Relaxed surfaces of Ca6PtAg5 (Cmmm)

Miller indices refer to the conventional cell with roughly a = 5.3 Å, b = 15.8 Å, c = 7.5 Å. A slab's termination, or an adsorbate's site, needn't be the most stable one. Unless it was free, the lattice is the bulk crystal's, which may come from another functional.

A (010) slab with H2O added as an adsorbate (Ag20Ca24H2OPt4), relaxed in r2SCAN with the first 24 atoms held:
51
Lattice="5.1452 7.2919 0 -5.1452 7.2919 0 0 0 28.1502" pbc="T T F"
Ca -2.573 5.523 6.405
Ca 2.573 5.523 6.405
Ca -2.573 9.061 6.405
Ca 2.573 9.061 6.405
Ag 0 0 6.55
Ag 0 7.292 6.55
Ag 0 3.646 6.703
Ag 0 10.938 6.703
Ag -2.573 3.646 8.786
Ag 2.573 3.646 8.786
Pt -2.573 7.292 8.782
Pt 2.573 7.292 8.782
Ca 0 1.72 9.027
Ca 0 5.572 9.027
Ca 0 9.011 9.027
Ca 0 12.864 9.027
Ca -2.573 5.509 11.369
Ca 2.573 5.509 11.369
Ca -2.573 9.074 11.369
Ca 2.573 9.074 11.369
Ag 0 3.646 11.681
Ag 0 10.938 11.681
Ag 0 0 11.766
Ag 0 7.292 11.766
Ag 2.545 3.646 13.948
Ag -2.594 7.292 13.869
Ag 2.544 7.292 13.882
Ag 2.545 10.938 13.948
Ca -0.024 1.785 14.293
Ca -0.019 5.503 14.284
Ca -0.019 9.081 14.284
Ca -0.024 12.799 14.293
Ca -2.585 5.551 16.615
Ca 2.549 5.561 16.631
Ca -2.585 9.033 16.615
Ca 2.549 9.022 16.631
Ag -0.008 3.655 16.92
Pt -0.023 7.292 16.893
Pt 5.143 7.292 16.919
Ag -0.008 10.928 16.92
Ag 2.51 3.634 18.973
Ag -2.792 7.292 19.02
Ag 2.51 10.95 18.973
Ag 2.583 7.292 19.06
Ca -0.068 1.8 19.306
Ca -0.048 5.573 19.306
Ca -0.048 9.01 19.306
Ca -0.068 12.784 19.306
H -1.441 7.292 21.076
O -0.448 7.292 21.125
H -0.179 7.292 22.055

A (010) slab with H2O added as an adsorbate (Ag20Ca24H2OPt4), relaxed in r2SCAN with the first 24 atoms held:
51
Lattice="5.1452 7.2919 0 -5.1452 7.2919 0 0 0 28.1502" pbc="T T F"
Ca -2.573 5.523 6.405
Ca 2.573 5.523 6.405
Ca -2.573 9.061 6.405
Ca 2.573 9.061 6.405
Ag 0 0 6.55
Ag 0 7.292 6.55
Ag 0 3.646 6.703
Ag 0 10.938 6.703
Ag -2.573 3.646 8.786
Ag 2.573 3.646 8.786
Pt -2.573 7.292 8.782
Pt 2.573 7.292 8.782
Ca 0 1.72 9.027
Ca 0 5.572 9.027
Ca 0 9.011 9.027
Ca 0 12.864 9.027
Ca -2.573 5.509 11.369
Ca 2.573 5.509 11.369
Ca -2.573 9.074 11.369
Ca 2.573 9.074 11.369
Ag 0 3.646 11.681
Ag 0 10.938 11.681
Ag 0 0 11.766
Ag 0 7.292 11.766
Ag -2.573 7.282 13.869
Ag 2.581 7.281 13.871
Ag -2.573 3.658 13.957
Ag 2.58 3.66 13.958
Ca 0.003 1.796 14.281
Ca 0.002 5.512 14.299
Ca 0.005 9.074 14.276
Ca 0.006 12.804 14.303
Ca 2.561 5.567 16.648
Ca -2.567 9.016 16.596
Ca 2.575 9.002 16.603
Ca -2.551 5.564 16.661
Ag -0.001 3.655 16.937
Pt -5.133 7.297 16.873
Pt -0.005 7.29 16.917
Ag 0.012 10.919 16.881
Ag -2.584 10.892 18.939
Ag 2.541 10.854 18.95
Ag 2.557 7.346 19.094
Ag -2.595 7.353 19.089
Ca -0.019 12.813 19.246
Ca -0.003 1.75 19.271
Ca -0.018 9.069 19.277
Ca 0.026 5.507 19.394
H -1.693 4.612 21.35
H -1.726 6.131 21.388
O -1.112 5.38 21.516

A (010) slab with NH3 added as an adsorbate (Ag20Ca24H3NPt4), relaxed in r2SCAN with the first 24 atoms held:
52
Lattice="5.1452 7.2919 0 -5.1452 7.2919 0 0 0 28.1502" pbc="T T F"
Ca -2.573 5.523 6.405
Ca 2.573 5.523 6.405
Ca -2.573 9.061 6.405
Ca 2.573 9.061 6.405
Ag 0 0 6.55
Ag 0 7.292 6.55
Ag 0 3.646 6.703
Ag 0 10.938 6.703
Ag -2.573 3.646 8.786
Ag 2.573 3.646 8.786
Pt -2.573 7.292 8.782
Pt 2.573 7.292 8.782
Ca 0 1.72 9.027
Ca 0 5.572 9.027
Ca 0 9.011 9.027
Ca 0 12.864 9.027
Ca -2.573 5.509 11.369
Ca 2.573 5.509 11.369
Ca -2.573 9.074 11.369
Ca 2.573 9.074 11.369
Ag 0 3.646 11.681
Ag 0 10.938 11.681
Ag 0 0 11.766
Ag 0 7.292 11.766
Ag -2.556 7.299 13.875
Ag 2.581 7.3 13.875
Ag -2.563 3.64 13.962
Ag -2.557 10.931 13.962
Ca 0.011 1.782 14.289
Ca 0.011 5.499 14.284
Ca 0.011 9.075 14.29
Ca 0.011 12.804 14.28
Ca -2.564 5.579 16.619
Ca 2.585 5.581 16.618
Ca -2.577 9.021 16.652
Ca 2.598 9.024 16.652
Ag 0.012 3.629 16.912
Pt -5.136 7.301 16.886
Pt 0.011 7.306 16.856
Ag 0.009 10.943 16.863
Ag -2.563 3.687 18.966
Ag 2.587 3.686 18.963
Ag -2.566 7.273 19.119
Ag 2.589 7.277 19.117
Ca 0.012 5.554 19.229
Ca 0.011 9.072 19.247
Ca 0.01 12.813 19.241
Ca 0.011 1.79 19.379
N 0.073 2.053 21.869
H 0.892 2.595 22.129
H -0.747 2.546 22.211
H 0.127 1.174 22.375
